Relaxed structures from a DFT study of these cases:
- MoCl5 adsorbed on a full inhibitor layer of butylphosphonic acid (bound by BuPO3H2 + OH* → PC4H10O3* + H2O; 3.4 per nm²) on amorphous TiO2 with 4.1 OH per nm²
- the reaction [C4H9O3P]H* + MoCl5 → [C4H9O3P]MoCl4* + HCl at a full inhibitor layer of butylphosphonic acid (bound by BuPO3H2 + OH* → PC4H10O3* + H2O; 3.4 per nm²) on amorphous TiO2 with 4.1 OH per nm²
- the reaction MoCl5 → MoCl4* + Cl* at a full inhibitor layer of butylphosphonic acid (bound by BuPO3H2 + OH* → PC4H10O3* + H2O; 3.4 per nm²) on amorphous TiO2 with 4.1 OH per nm²
- the reaction O-H* + MoCl5 → O-MoCl4* + HCl at a full inhibitor layer of butylphosphonic acid (bound by BuPO3H2 + OH* → PC4H10O3* + H2O; 3.4 per nm²) on amorphous TiO2 with 4.1 OH per nm²
- MoCl5 adsorbed on a full inhibitor layer of butylphosphonic acid (bound by BuPO3H2 + OH* → PC4H10O3* + H2O; 3.4 per nm²), less one molecule per cell, on amorphous TiO2 with 4.1 OH per nm²
- the reaction [C4H9O3P]H* + MoCl5 → [C4H9O3P]MoCl4* + HCl at a full inhibitor layer of butylphosphonic acid (bound by BuPO3H2 + OH* → PC4H10O3* + H2O; 3.4 per nm²), less one molecule per cell, on amorphous TiO2 with 4.1 OH per nm²
- the reaction MoCl5 → MoCl4* + Cl* at a full inhibitor layer of butylphosphonic acid (bound by BuPO3H2 + OH* → PC4H10O3* + H2O; 3.4 per nm²), less one molecule per cell, on amorphous TiO2 with 4.1 OH per nm²
- the reaction O-H* + MoCl5 → O-MoCl4* + HCl at a full inhibitor layer of butylphosphonic acid (bound by BuPO3H2 + OH* → PC4H10O3* + H2O; 3.4 per nm²), less one molecule per cell, on amorphous TiO2 with 4.1 OH per nm²

They can include metastable forms and reference structures, such as a clean host or a free molecule. Learned potentials proposed many of the starting structures, and made any amorphous part.

A slab (C20Cl5H51MoO85P5Ti36, net moment 1 μB), relaxed in r2SCAN+rVV10 with the first 47 atoms held:
203
Lattice="13 0 0 -6.5 11.2583 0 0 0 30" pbc="T T F"
O 7.145 3.862 6
O -3.152 5.491 6.403
O 4.19 3.112 6.476
O 3.922 0.177 6.751
Ti 8.773 4.061 6.781
O -2.293 8.465 6.923
O 9.6 2.466 7.042
Ti 5.65 3.967 7.069
Ti -2.344 6.75 7.476
Ti 3.905 1.723 7.724
O 5.365 5.664 7.66
Ti -2.189 10.043 7.885
O -0.652 6.258 7.987
Ti 9.406 1.253 8.396
O 8.118 4.448 8.43
O 4.618 8.38 8.356
O 4.009 11.092 8.418
O 5.609 2.754 8.466
O 7.615 0.843 8.588
O 2.293 1.978 8.579
O -0.467 9.516 8.633
O -3.709 9.711 8.83
Ti 5.281 6.845 9.042
O 4.681 0.531 9.054
O -3.212 6.684 9.059
O 7.301 7.459 9.077
O 1.489 4.777 9.332
O 6.505 10.214 9.357
Ti 4.756 9.804 9.48
Ti 6.247 1.338 9.596
Ti 8.244 5.801 9.605
Ti 0.101 5.889 9.558
Ti -5.105 9.102 9.731
O 9.809 2.031 9.945
O 3.756 6.204 9.909
Ti 1.299 1.832 10.098
Ti 0.307 9.35 10.187
O 2.165 9.78 10.227
O -0.526 1.768 10.281
O 6.402 5.481 10.282
O 0.693 7.411 10.531
Ti 2.87 4.807 10.566
O -1.097 5.112 10.661
O 4.293 3.589 10.766
O 5.373 8.192 10.752
O -0.17 11.157 10.923
O 1.778 0.325 10.963
O 6.79 2.573 11.111
O 8.884 5.013 11.142
Ti 10.99 1.416 11.2
O 1.823 3.085 11.337
O -1.358 8.97 11.348
O 4.371 10.719 11.258
Ti 5.82 4.258 11.439
O -4.441 8.812 11.444
Ti -2.462 4.948 11.816
Ti 2.662 10.116 11.909
O 10.708 3.061 12.126
O 2.006 5.538 12.105
O 8.816 0.696 12.199
O 4.73 5.654 12.314
Ti 1.532 7.308 12.274
O 3.134 8.19 12.347
Ti -2.888 8.583 12.293
Ti 5.087 7.592 12.408
O 0.948 9.315 12.416
O -2.539 6.771 12.471
Ti 2.195 0.09 12.744
Ti 7.484 1.805 12.701
Ti -0.698 10.341 12.743
O -2.67 10.516 12.851
O 6.824 7.145 12.966
O 11.908 1.178 13.099
Ti 1.963 3.394 13.207
O 6.263 0.731 13.43
O 6.323 3.994 13.369
O 5.442 9.152 13.479
O 2.298 1.657 13.587
O -2.125 4.797 13.748
O -5.516 10.44 13.717
Ti -1.372 3.04 13.809
O 0.431 6.84 13.769
O 0.339 3.704 13.871
H 0.353 5.885 13.948
O -3.791 8.216 14.035
Ti 7.331 8.51 14.005
O 8.397 2.613 14.138
Ti 4.797 5.066 14.122
Ti 5.272 10.9 14.119
O 3.297 4.101 14.225
O -0.886 9.204 14.231
Ti -3.007 6.431 14.367
O 4.366 6.848 14.463
O 3.483 10.787 14.458
O 8.546 5.476 14.954
Ti 7.366 4.11 15.131
H 4.721 0.135 15.271
O 10.909 2.483 15.327
O 1.571 8.749 15.319
Ti -0.181 7.985 15.385
O -1.801 6.981 15.503
O 5.935 5.263 15.638
Ti 9.213 1.9 15.741
O 6.062 2.629 15.699
O 6.763 8.064 15.679
H 2.165 0.047 15.774
O 12.342 0.006 15.857
O 7.65 0.638 15.96
Ti 5.202 7.271 16.058
Ti 2.735 9.834 16.061
C 4.903 0.306 16.333
P 6.338 1.332 16.428
O 0.593 6.133 16.448
O 4.118 8.753 16.379
H 3.522 1.958 16.521
O 8.47 3.243 16.567
H -2.26 4.853 16.632
C 2.434 0.125 16.83
H -1.38 10.595 16.78
O 0.498 3.665 16.88
H 2.233 6.06 16.853
H -3.173 9.393 16.92
O 10.125 0.452 16.951
C 3.687 0.977 16.978
O 3.22 5.938 17
P 11.687 0.445 17.221
H -0.055 2.841 17.207
O -0.365 8.68 17.17
H 1.608 0.664 17.305
P 0.012 5.049 17.358
H -4.866 9.439 17.372
C -3.929 9.993 17.435
H 8.672 6.144 17.53
C -1.762 4.976 17.593
O -0.825 1.758 17.74
O 1.809 9.813 17.797
O 5.291 6.726 17.937
H 5.724 9.476 17.915
H 3.888 1.142 18.04
O 6.481 1.632 17.99
H -2.12 7.082 17.965
H -1.893 4.021 18.119
H 7.189 2.274 18.163
H 4.965 3.913 18.222
P 0.602 9.026 18.334
P 3.996 6.035 18.378
C -2.369 6.117 18.413
C 5.623 10.435 18.419
C 9.112 5.992 18.522
H -3.642 10.058 18.49
H 2.662 3.212 18.71
H 8.847 4.967 18.808
O 0.6 5.259 18.806
H 6.622 10.737 18.753
H -0.62 10.947 18.931
C 4.415 4.431 19.015
H 0.653 6.233 19.02
O 1.061 7.78 19.088
H 2.316 7.339 19.247
H -4.201 8.001 19.27
H 3.707 9.967 19.286
H -1.926 6.108 19.416
O 3.24 6.816 19.447
C 3.259 3.583 19.549
H 7.417 6.93 19.495
C 8.507 6.977 19.511
C -0.356 10.033 19.462
Cl 9.353 2.086 19.609
H -1.288 9.482 19.637
C 4.691 10.312 19.619
H 2.205 1.019 19.831
H 5.14 4.643 19.812
H 4.57 1.897 19.857
H 11.046 0.038 20.075
H 2.586 4.198 20.15
H 5.433 8.386 20.209
C 3.766 2.414 20.392
H 8.839 6.769 20.532
H 1.399 10.554 20.636
C 2.651 1.437 20.738
C 5.245 9.36 20.671
C 0.33 10.365 20.795
H 6.214 9.733 21.022
H 6.411 0.049 21.168
H 3.016 0.608 21.348
H 1.85 1.935 21.29
H 4.22 2.807 21.308
Cl 7.452 3.923 21.421
H 0.617 8.358 21.519
H 3.331 8.798 21.506
Mo 9.561 2.981 21.638
Cl 11.622 1.97 21.85
C 4.289 9.202 21.844
H -0.927 9.068 21.948
C 0.144 9.284 21.856
Cl -2.544 4.971 22.069
H 4.1 10.167 22.323
H 4.686 8.525 22.603
C 0.698 9.694 23.213
H 1.767 9.903 23.154
Cl 8.789 1.709 23.304
H 0.201 10.595 23.582
H 0.555 8.907 23.956

A slab (C20Cl5H51MoO85P5Ti36, net moment 1 μB), relaxed in r2SCAN+rVV10 with the first 47 atoms held:
203
Lattice="13 0 0 -6.5 11.2583 0 0 0 30" pbc="T T F"
O 7.145 3.862 6
O -3.152 5.491 6.403
O 4.19 3.112 6.476
O 3.922 0.177 6.751
Ti 8.773 4.061 6.781
O -2.293 8.465 6.923
O 9.6 2.466 7.042
Ti 5.65 3.967 7.069
Ti -2.344 6.75 7.475
Ti 3.905 1.723 7.724
O 5.365 5.664 7.66
Ti -2.189 10.043 7.885
O -0.652 6.258 7.987
Ti 9.406 1.253 8.396
O 8.118 4.448 8.43
O 4.618 8.38 8.356
O 4.009 11.092 8.418
O 5.609 2.754 8.466
O 7.615 0.843 8.588
O 2.293 1.978 8.579
O -0.467 9.516 8.633
O -3.709 9.711 8.83
Ti 5.281 6.845 9.042
O 4.681 0.531 9.054
O -3.212 6.684 9.059
O 7.301 7.459 9.077
O 1.489 4.777 9.332
O 6.505 10.214 9.357
Ti 4.756 9.804 9.48
Ti 6.247 1.338 9.596
Ti 8.244 5.801 9.605
Ti 0.101 5.889 9.558
Ti -5.105 9.102 9.731
O 9.809 2.031 9.945
O 3.756 6.204 9.909
Ti 1.299 1.832 10.098
Ti 0.307 9.35 10.187
O 2.165 9.78 10.227
O -0.526 1.768 10.281
O 6.402 5.481 10.282
O 0.693 7.411 10.531
Ti 2.87 4.807 10.566
O -1.097 5.112 10.661
O 4.293 3.589 10.766
O 5.373 8.192 10.752
O -0.17 11.157 10.923
O 1.778 0.325 10.963
O 6.789 2.574 11.103
O 8.886 5.01 11.139
Ti 10.99 1.414 11.198
O 1.82 3.084 11.339
O 4.373 10.719 11.259
Ti 5.819 4.257 11.437
O -4.452 8.812 11.449
O -1.353 8.968 11.352
Ti -2.46 4.944 11.815
Ti 2.665 10.116 11.918
O 10.707 3.057 12.129
O 1.999 5.536 12.106
O 8.81 0.698 12.188
O 4.718 5.642 12.308
Ti 1.527 7.307 12.279
O 3.133 8.184 12.347
Ti -2.889 8.579 12.284
Ti 5.086 7.578 12.401
O 0.948 9.318 12.42
O -2.537 6.769 12.464
Ti 2.2 0.091 12.744
Ti 7.476 1.802 12.689
Ti -0.697 10.342 12.746
O -2.668 10.509 12.849
O 6.828 7.123 12.951
O 11.923 1.175 13.096
Ti 1.963 3.394 13.209
O 6.251 0.737 13.424
O 6.317 3.993 13.363
O 5.466 9.137 13.455
O 2.31 1.657 13.586
O -2.104 4.802 13.745
O -5.511 10.442 13.717
Ti -1.367 3.033 13.806
O 0.406 6.847 13.765
O 0.345 3.693 13.89
H 0.322 5.893 13.945
O -3.775 8.216 14.025
Ti 7.346 8.499 13.972
O 8.389 2.62 14.121
Ti 4.794 5.06 14.117
Ti 5.289 10.883 14.096
O 3.29 4.103 14.234
O -0.877 9.223 14.254
Ti -2.993 6.431 14.362
O 4.376 6.841 14.448
O 3.487 10.742 14.371
O 8.552 5.477 14.928
Ti 7.367 4.113 15.119
H 4.656 0.194 15.284
O 10.904 2.485 15.317
O 1.581 8.712 15.29
Ti -0.185 7.996 15.396
O -1.8 6.99 15.517
O 5.943 5.274 15.632
Ti 9.196 1.907 15.721
O 6.047 2.644 15.698
O 6.802 8.056 15.654
H 2.112 0.126 15.856
O 7.626 0.648 15.945
O 5.821 11.208 15.858
Ti 5.244 7.262 16.032
Ti 2.761 9.804 15.992
C 4.875 0.328 16.345
O 4.156 8.749 16.302
P 6.322 1.345 16.426
O 0.6 6.101 16.443
O 8.461 3.253 16.55
H -2.202 4.815 16.536
H 3.519 1.985 16.644
H -1.396 10.603 16.754
C 2.412 0.156 16.907
O 10.095 0.463 16.862
O 0.573 3.628 16.926
H 2.259 6.059 16.878
H -3.252 9.395 16.871
O 3.243 5.936 17.024
C 3.685 0.983 17.053
P 11.642 0.407 17.204
H 0.007 2.81 17.208
O -0.329 8.706 17.197
H 1.608 0.685 17.429
P 0.032 5.015 17.351
H 8.682 6.018 17.438
H -4.917 9.475 17.417
C -3.959 9.998 17.449
C -1.746 4.88 17.523
O -0.808 1.693 17.728
O 1.908 9.758 17.75
O 5.317 6.772 17.923
H 5.805 9.502 17.938
O 6.482 1.634 17.986
H -1.893 3.892 17.977
H -2.116 6.956 18.017
H 3.917 1.101 18.116
H 7.255 2.191 18.169
H 5.013 3.954 18.245
P 0.676 9.046 18.332
C 9.092 5.841 18.438
C -2.389 5.963 18.387
P 4.033 6.078 18.389
C 5.346 10.358 18.433
H -3.613 10.007 18.49
H 8.823 4.811 18.695
H 4.342 10.036 18.727
H 2.731 3.253 18.821
O 0.577 5.274 18.81
C 4.485 4.488 19.043
H 0.653 6.257 18.993
H -1.009 10.589 19.044
O 1.09 7.782 19.088
H -4.316 7.845 19.157
H 2.336 7.365 19.262
H -1.988 5.881 19.404
H 7.38 6.697 19.447
C 8.465 6.809 19.428
H -5.807 10.957 19.366
O 3.28 6.86 19.456
C -0.107 10.178 19.506
C 3.35 3.65 19.632
H 0.593 11.009 19.605
Cl 9.371 1.597 19.742
C 6.163 10.739 19.663
H 5.233 4.719 19.814
H 4.65 1.956 19.92
H 12.275 0.4 20.11
H 2.257 1.146 20.086
H -1.471 7.889 20.071
H 2.693 4.279 20.238
H 6.434 8.677 20.199
H 8.845 6.647 20.44
C 3.892 2.508 20.487
H -2.521 9.188 20.585
Cl -0.936 3.302 20.669
C 6.152 9.613 20.691
C 2.79 1.565 20.944
C -1.618 8.63 20.86
C -0.429 9.581 20.877
H 5.127 9.47 21.05
H 0.451 9.06 21.264
H 4.411 2.929 21.355
H 3.187 0.735 21.533
H -4.877 9.957 21.515
H 2.051 2.085 21.56
Mo 10.212 2.638 21.635
Cl 8.389 3.961 21.578
H -0.633 10.406 21.569
C 7.088 9.883 21.859
H -2.689 7.26 22.169
C -1.823 7.925 22.192
H -0.948 7.323 22.45
H -6.16 10.825 22.356
Cl 10.208 0.617 22.616
H 7.042 9.088 22.606
H -1.98 8.643 23.001
Cl 10.704 3.561 23.683

A slab (C20Cl5H51MoO85P5Ti36, net moment 1 μB), relaxed in r2SCAN+rVV10 with the first 47 atoms held:
203
Lattice="13 0 0 -6.5 11.2583 0 0 0 30" pbc="T T F"
O 7.145 3.862 6
O -3.152 5.491 6.403
O 4.19 3.112 6.476
O 3.922 0.177 6.751
Ti 8.773 4.061 6.781
O -2.293 8.465 6.923
O 9.6 2.466 7.042
Ti 5.65 3.967 7.069
Ti -2.344 6.75 7.475
Ti 3.905 1.723 7.724
O 5.365 5.664 7.66
Ti -2.189 10.043 7.885
O -0.652 6.258 7.987
Ti 9.406 1.253 8.396
O 8.118 4.448 8.43
O 4.618 8.38 8.356
O 4.009 11.092 8.418
O 5.609 2.754 8.466
O 7.615 0.843 8.588
O 2.293 1.978 8.579
O -0.467 9.516 8.633
O -3.709 9.711 8.83
Ti 5.281 6.845 9.042
O 4.681 0.531 9.054
O -3.212 6.684 9.059
O 7.301 7.459 9.077
O 1.489 4.777 9.332
O 6.505 10.214 9.357
Ti 4.756 9.804 9.48
Ti 6.247 1.338 9.596
Ti 8.244 5.801 9.605
Ti 0.101 5.889 9.558
Ti -5.105 9.102 9.731
O 9.809 2.031 9.945
O 3.756 6.204 9.909
Ti 1.299 1.832 10.098
Ti 0.307 9.35 10.187
O 2.165 9.78 10.227
O -0.526 1.768 10.281
O 6.402 5.481 10.282
O 0.693 7.411 10.531
Ti 2.87 4.807 10.566
O -1.097 5.112 10.661
O 4.293 3.589 10.766
O 5.373 8.192 10.752
O -0.17 11.157 10.923
O 1.778 0.325 10.963
O 6.786 2.574 11.111
O 8.883 5.01 11.14
Ti 10.99 1.416 11.198
O 1.824 3.084 11.336
O -1.358 8.97 11.344
O 4.37 10.721 11.258
Ti 5.817 4.26 11.442
O -4.446 8.813 11.448
Ti -2.463 4.948 11.815
Ti 2.664 10.12 11.917
O 10.704 3.059 12.126
O 2.003 5.537 12.103
O 8.807 0.701 12.192
O 4.719 5.645 12.311
Ti 1.533 7.309 12.269
O 3.134 8.189 12.343
Ti -2.887 8.581 12.29
Ti 5.087 7.58 12.403
O 0.946 9.317 12.417
O -2.543 6.769 12.468
Ti 2.198 0.096 12.745
Ti 7.475 1.806 12.699
Ti -0.7 10.345 12.736
O -2.669 10.517 12.849
O 6.827 7.128 12.956
O 11.913 1.176 13.1
Ti 1.959 3.397 13.207
O 6.252 0.732 13.429
O 6.309 3.992 13.376
O 5.461 9.144 13.452
O 2.299 1.66 13.592
O -2.128 4.798 13.746
O 0.409 6.832 13.75
O -5.515 10.447 13.717
Ti -1.376 3.038 13.805
O 0.332 3.711 13.858
H 0.344 5.877 13.933
O -3.781 8.218 14.031
Ti 7.341 8.505 13.979
O 8.382 2.624 14.133
Ti 4.785 5.071 14.125
Ti 5.282 10.884 14.099
O 3.281 4.112 14.234
O -0.892 9.193 14.225
Ti -3.01 6.428 14.367
O 4.372 6.851 14.449
O 3.478 10.74 14.378
O 8.541 5.481 14.952
Ti 7.353 4.118 15.137
H 4.681 0.144 15.29
O 10.901 2.49 15.322
O 1.565 8.732 15.296
Ti -0.187 7.968 15.359
O -1.805 6.975 15.512
O 5.936 5.278 15.639
Ti 9.193 1.921 15.732
O 6.047 2.638 15.734
O 6.784 8.074 15.655
O 7.631 0.645 15.948
H -4.353 11.221 15.877
O 5.813 11.206 15.861
Ti 5.228 7.274 16.049
Ti 2.745 9.826 15.996
O 4.13 8.765 16.316
C 4.883 0.303 16.351
P 6.324 1.328 16.441
O 0.615 6.092 16.406
H 3.48 1.932 16.567
O 8.459 3.262 16.565
H -2.218 4.84 16.607
O 0.539 3.6 16.809
H -1.388 10.588 16.784
C 2.426 0.086 16.927
O 10.088 0.464 16.869
H 2.394 6.084 16.888
C 3.673 0.958 17.028
O 3.369 5.973 17.024
H -0.016 2.791 17.141
H -3.182 9.355 17.076
P 11.636 0.409 17.207
O -0.346 8.661 17.172
P 0.065 4.988 17.297
H 1.599 0.634 17.391
C -1.705 4.909 17.566
H 8.718 6.039 17.646
H -4.863 9.427 17.571
C -3.921 9.979 17.586
O -0.81 1.697 17.722
O 1.857 9.783 17.781
O 5.403 6.84 17.94
O 6.482 1.581 18.01
H -1.849 3.932 18.047
H -2.058 6.999 18.012
H 5.822 9.517 17.957
H 3.9 1.139 18.083
H 7.255 2.129 18.22
H 5.105 4.039 18.284
P 0.641 9.018 18.298
C -2.284 6.019 18.442
P 4.113 6.163 18.437
C 5.345 10.369 18.442
C 9.207 5.872 18.613
H -3.605 10.084 18.631
O 0.687 5.161 18.744
H 4.346 10.031 18.733
H 2.799 3.366 18.822
H 8.974 4.838 18.892
H 0.719 6.12 18.986
O 1.094 7.729 19.04
C 4.57 4.567 19.081
H -0.663 10.854 19.067
H 2.164 7.478 19.196
H -1.804 5.985 19.428
O 3.319 6.959 19.427
H -4.156 7.869 19.374
H -5.832 11.041 19.378
C -0.268 9.944 19.523
C 3.424 3.73 19.644
C 8.644 6.831 19.65
Cl 9.377 1.796 19.655
H 7.562 6.719 19.741
C 6.147 10.78 19.673
H -1.118 9.304 19.783
H 4.679 2.001 19.878
H 5.307 4.789 19.864
H 2.293 1.219 20.036
H 12.222 0.424 20.119
H 6.516 8.734 20.204
H 2.776 4.354 20.265
H 1.434 10.885 20.433
C 3.94 2.556 20.466
H 9.088 6.657 20.634
C 6.181 9.652 20.697
Cl -0.984 3.367 20.771
C 0.581 10.279 20.751
C 2.817 1.628 20.903
H 5.16 9.451 21.042
H 0.991 9.356 21.174
H 4.476 2.939 21.342
H 5.889 0.69 21.402
H 3.191 0.792 21.497
H 2.078 2.161 21.508
H -4.877 10.089 21.549
Mo 10.172 2.584 21.683
H -2.087 9.927 21.708
Cl 8.332 3.87 21.799
C -0.205 11.025 21.827
C 7.088 9.965 21.878
Cl 10.109 0.474 22.441
C -1.326 10.196 22.444
H -6.211 10.893 22.372
H 6.992 0.071 22.615
H 7.069 9.168 22.623
H -0.934 9.268 22.869
H -1.829 10.743 23.244
Cl 10.728 3.287 23.802

A slab (C20H51O85P5Ti36), relaxed in r2SCAN+rVV10 with the first 47 atoms held:
197
Lattice="13 0 0 -6.5 11.2583 0 0 0 30" pbc="T T F"
O 7.145 3.862 6
O -3.152 5.491 6.403
O 4.19 3.112 6.476
O 3.922 0.177 6.751
Ti 8.773 4.061 6.781
O -2.293 8.465 6.923
O 9.6 2.466 7.042
Ti 5.65 3.967 7.069
Ti -2.344 6.75 7.475
Ti 3.905 1.723 7.724
O 5.365 5.664 7.66
Ti -2.189 10.043 7.885
O -0.652 6.258 7.987
Ti 9.406 1.253 8.396
O 8.118 4.448 8.43
O 4.618 8.38 8.356
O 4.009 11.092 8.418
O 5.609 2.754 8.466
O 7.615 0.843 8.588
O 2.293 1.978 8.579
O -0.467 9.516 8.633
O -3.709 9.711 8.83
Ti 5.281 6.845 9.042
O 4.681 0.531 9.054
O -3.212 6.684 9.059
O 7.301 7.459 9.077
O 1.489 4.777 9.332
O 6.505 10.214 9.357
Ti 4.756 9.804 9.48
Ti 6.247 1.338 9.596
Ti 8.244 5.801 9.605
Ti 0.101 5.889 9.558
Ti -5.105 9.102 9.731
O 9.809 2.031 9.945
O 3.756 6.204 9.909
Ti 1.299 1.832 10.098
Ti 0.307 9.35 10.187
O 2.165 9.78 10.227
O -0.526 1.768 10.281
O 6.402 5.481 10.282
O 0.693 7.411 10.531
Ti 2.87 4.807 10.566
O -1.097 5.112 10.661
O 4.293 3.589 10.766
O 5.373 8.192 10.752
O -0.17 11.157 10.923
O 1.778 0.325 10.963
O 6.786 2.574 11.11
O 8.883 5.011 11.14
Ti 10.99 1.417 11.198
O 1.825 3.084 11.337
O -1.36 8.97 11.345
O 4.37 10.721 11.259
Ti 5.817 4.26 11.441
O -4.445 8.813 11.447
Ti -2.463 4.949 11.815
Ti 2.663 10.12 11.915
O 10.705 3.06 12.126
O 2.004 5.538 12.103
O 8.807 0.7 12.189
O 4.721 5.647 12.311
Ti 1.533 7.309 12.271
O 3.133 8.189 12.344
Ti -2.888 8.58 12.293
Ti 5.087 7.582 12.404
O 0.946 9.317 12.417
O -2.545 6.769 12.471
Ti 2.197 0.094 12.746
Ti 7.476 1.805 12.698
Ti -0.7 10.342 12.738
O -2.67 10.515 12.853
O 6.826 7.133 12.958
O 11.913 1.178 13.1
Ti 1.961 3.396 13.207
O 6.25 0.731 13.426
O 6.313 3.995 13.374
O 5.454 9.148 13.458
O 2.298 1.659 13.591
O -2.127 4.798 13.746
O -5.516 10.447 13.718
Ti -1.374 3.04 13.805
O 0.413 6.831 13.754
O 0.334 3.713 13.858
H 0.345 5.875 13.933
O -3.784 8.215 14.035
Ti 7.338 8.507 13.986
O 8.386 2.621 14.129
Ti 4.787 5.072 14.126
Ti 5.278 10.888 14.103
O 3.283 4.11 14.232
O -0.891 9.189 14.227
Ti -3.011 6.426 14.37
O 4.371 6.851 14.449
O 3.473 10.762 14.391
O 8.544 5.474 14.955
Ti 7.35 4.115 15.131
H 4.694 0.109 15.301
O 10.901 2.494 15.323
O 1.565 8.736 15.297
Ti -0.187 7.964 15.365
O -1.803 6.97 15.517
O 5.936 5.267 15.64
Ti 9.199 1.915 15.729
O 6.047 2.619 15.712
O 6.78 8.075 15.66
O 7.637 0.626 15.924
H -4.343 11.209 15.881
O 5.805 11.212 15.861
Ti 2.735 9.837 15.996
Ti 5.214 7.288 16.052
O 4.129 8.78 16.311
C 4.895 0.287 16.359
P 6.335 1.315 16.423
O 0.619 6.101 16.417
H 3.493 1.92 16.549
O 8.451 3.246 16.57
H -2.205 4.827 16.631
O 0.55 3.608 16.81
H -1.377 10.579 16.805
C 2.436 0.081 16.93
O 10.087 0.482 16.895
H 2.376 6.092 16.87
C 3.684 0.952 17.023
O 3.354 5.991 17.008
H -0.001 2.797 17.146
H -3.173 9.349 17.089
P 11.64 0.419 17.213
O -0.347 8.664 17.176
P 0.077 4.992 17.311
H 1.61 0.632 17.39
C -1.689 4.906 17.588
H -4.854 9.426 17.583
C -3.912 9.977 17.596
O -0.796 1.702 17.722
H 8.729 6.017 17.656
O 1.858 9.784 17.78
O 5.386 6.842 17.937
H 5.871 9.542 17.948
O 6.528 1.6 17.987
H -2.058 6.996 18.029
H 3.909 1.148 18.076
H 7.227 2.262 18.111
H -1.817 3.934 18.08
H 5.084 4.045 18.247
P 0.637 9.031 18.302
P 4.092 6.163 18.425
C 5.361 10.371 18.438
C -2.276 6.015 18.461
C 9.215 5.858 18.625
H -3.597 10.086 18.641
H 4.369 9.996 18.707
H 2.798 3.335 18.8
O 0.71 5.159 18.75
H 8.99 4.823 18.908
H 0.718 6.11 19.012
H -0.72 10.852 19.03
C 4.553 4.562 19.053
O 1.078 7.753 19.067
H 2.144 7.486 19.203
H -1.8 5.982 19.448
O 3.3 6.952 19.422
H -4.142 7.852 19.396
H -5.854 11.093 19.4
C -0.265 9.985 19.511
C 3.42 3.709 19.619
H 7.554 6.716 19.722
C 8.639 6.814 19.658
C 6.136 10.787 19.686
H 5.294 4.783 19.832
H -1.074 9.325 19.84
H 4.724 2.018 19.858
H 2.382 1.138 19.988
H 6.532 8.729 20.142
H 12.176 0.403 20.154
H 2.763 4.323 20.241
H 1.384 11.105 20.31
C 3.961 2.546 20.441
H 9.059 6.625 20.65
C 6.212 9.629 20.676
C 0.617 10.42 20.684
C 2.866 1.579 20.863
H 5.207 9.412 21.054
H 1.142 9.548 21.088
H 4.475 2.942 21.325
H 5.82 0.721 21.406
H 2.089 2.088 21.439
H 3.259 0.766 21.476
H -4.815 10.04 21.463
H -1.978 9.865 21.789
C 7.164 9.905 21.83
C -0.174 11.095 21.804
H -6.113 10.816 22.366
H 7.175 9.083 22.548
C -1.19 10.179 22.477
H 7.036 0.2 22.554
H -0.709 9.277 22.863
H -1.677 10.681 23.315
